Relaxed surfaces of PtAlSc2 (P4/mmm)

Miller indices refer to the conventional cell with roughly a = 3.4 Å, c = 6.5 Å. A slab's termination, or an adsorbate's site, needn't be the most stable one. Unless it was free, the lattice is the bulk crystal's, which may come from another functional.

A (102) slab (7 Al, 7 Pt and 14 Sc atoms), relaxed in r2SCAN:
28
Lattice="3.3869 0 0 0 9.333 0 0 0 28.9845" pbc="T T F"
Sc 1.693 8.777 7.167
Sc 1.693 4.573 7.424
Al 0 1.938 7.496
Pt 0 6.765 7.823
Al 0 9.063 9.537
Pt 0 4.311 9.682
Sc 1.693 2.129 9.917
Sc 1.693 6.667 9.886
Sc 1.693 4.365 12.095
Sc 1.693 9.11 12.094
Pt 0 2.171 12.206
Al 0 6.798 12.323
Sc 1.693 1.78 14.357
Al 0 4.167 14.492
Pt 0 8.834 14.492
Sc 1.693 6.554 14.627
Al 0 1.536 16.661
Pt 0 6.163 16.778
Sc 1.693 3.969 16.889
Sc 1.693 8.557 16.89
Sc 1.693 1.667 19.099
Sc 1.693 6.205 19.067
Pt 0 4.023 19.303
Al 0 8.604 19.448
Pt 0 1.569 21.161
Al 0 6.396 21.488
Sc 1.693 3.762 21.561
Sc 1.693 8.891 21.817

A (101) slab (10 Al, 10 Pt and 20 Sc atoms), relaxed in r2SCAN:
40
Lattice="3.3869 0 0 0 14.518 0 0 0 29.8781" pbc="T T F"
Al 0 2.293 7.587
Sc 1.693 0.007 7.966
Sc 1.693 7.416 8.255
Pt 0 5.77 9.333
Pt 0 12.932 9.257
Sc 1.693 10.763 9.391
Sc 1.693 3.555 9.593
Al 0 1.162 10.168
Al 0 8.522 10.347
Sc 1.693 13.462 11.258
Sc 1.693 6.259 11.372
Pt 0 11.101 11.668
Pt 0 3.967 11.862
Sc 1.693 1.887 12.61
Sc 1.693 9.142 12.683
Al 0 14.222 13.589
Al 0 6.98 13.689
Sc 1.693 11.84 13.979
Sc 1.693 4.581 14.072
Pt 0 2.518 14.939
Pt 0 9.777 14.939
Sc 1.693 0.456 15.806
Sc 1.693 7.714 15.899
Al 0 12.575 16.189
Al 0 5.333 16.289
Sc 1.693 10.412 17.195
Sc 1.693 3.149 17.268
Pt 0 1.07 18.016
Pt 0 8.453 18.211
Sc 1.693 13.296 18.506
Sc 1.693 6.093 18.62
Al 0 11.033 19.531
Al 0 3.875 19.71
Sc 1.693 1.482 20.285
Sc 1.693 8.791 20.487
Pt 0 13.784 20.545
Pt 0 6.622 20.621
Sc 1.693 12.138 21.623
Sc 1.693 5.029 21.912
Al 0 2.744 22.291

A (110) slab (6 Al, 6 Pt and 12 Sc atoms), relaxed in r2SCAN:
24
Lattice="4.7897 0 0 0 6.4204 0 0 0 26.8743" pbc="T T F"
Al 2.395 3.21 7.3
Sc 0 1.541 7.452
Sc 0 4.88 7.452
Pt 2.395 0 7.654
Pt 0 0 9.82
Sc 2.395 1.541 9.822
Sc 2.395 4.879 9.822
Al 0 3.21 9.87
Pt 2.395 0 12.165
Al 2.395 3.21 12.223
Sc 0 1.524 12.27
Sc 0 4.896 12.27
Sc 2.395 1.524 14.604
Sc 2.395 4.896 14.604
Pt 0 0 14.709
Al 0 3.21 14.651
Al 2.395 3.21 17.004
Pt 2.395 0 17.054
Sc 0 1.541 17.052
Sc 0 4.879 17.052
Pt 0 0 19.22
Sc 2.395 1.541 19.422
Sc 2.395 4.88 19.422
Al 0 3.21 19.574

A (001) slab (2 Al, 2 Pt and 4 Sc atoms), relaxed in r2SCAN with the first 4 atoms held:
8
Lattice="3.3869 0 0 0 3.3869 0 0 0 26.0634" pbc="T T F"
Sc 1.693 1.693 10.515
Al 0 0 12.193
Sc 1.693 1.693 13.87
Pt 0 0 15.403
Sc 1.693 1.693 7.523
Pt 0 0 8.902
Sc 1.693 1.693 16.982
Al 0 0 18.536

A (103) slab (14 Al, 14 Pt and 28 Sc atoms), relaxed in r2SCAN:
56
Lattice="3.3869 0 0 0 24.0382 0 0 0 27.5645" pbc="T T F"
Al 0 1.558 7.595
Sc 1.693 3.964 7.814
Sc 1.693 16.135 7.985
Sc 1.693 8.048 8.274
Sc 1.693 20.305 8.504
Pt 0 5.994 8.636
Pt 0 18.145 8.714
Al 0 22.724 8.789
Al 0 10.336 9.07
Sc 1.693 12.901 9.662
Sc 1.693 0.922 9.794
Pt 0 15.123 9.876
Pt 0 3.221 9.992
Sc 1.693 5.566 10.655
Al 0 8.023 10.719
Sc 1.693 17.59 10.699
Al 0 19.984 10.883
Sc 1.693 22.343 11.474
Sc 1.693 10.342 11.564
Pt 0 0.624 12.174
Sc 1.693 2.818 12.22
Pt 0 12.689 12.177
Sc 1.693 14.832 12.177
Al 0 5.096 13.074
Al 0 17.139 13.08
Sc 1.693 7.501 13.275
Sc 1.693 19.554 13.334
Pt 0 9.723 13.782
Pt 0 21.742 13.782
Sc 1.693 23.93 14.23
Sc 1.693 11.944 14.289
Al 0 2.306 14.485
Al 0 14.349 14.491
Sc 1.693 16.627 15.345
Sc 1.693 4.613 15.387
Pt 0 6.756 15.387
Pt 0 18.821 15.391
Sc 1.693 9.103 16
Sc 1.693 21.14 16.091
Al 0 23.5 16.681
Al 0 11.422 16.845
Sc 1.693 1.855 16.865
Sc 1.693 13.879 16.91
Pt 0 16.224 17.572
Pt 0 4.322 17.688
Sc 1.693 18.523 17.77
Sc 1.693 6.544 17.902
Al 0 9.11 18.494
Al 0 20.759 18.776
Pt 0 1.3 18.851
Pt 0 13.451 18.928
Sc 1.693 23.179 19.061
Sc 1.693 11.397 19.291
Sc 1.693 3.31 19.579
Sc 1.693 15.481 19.75
Al 0 17.887 19.969
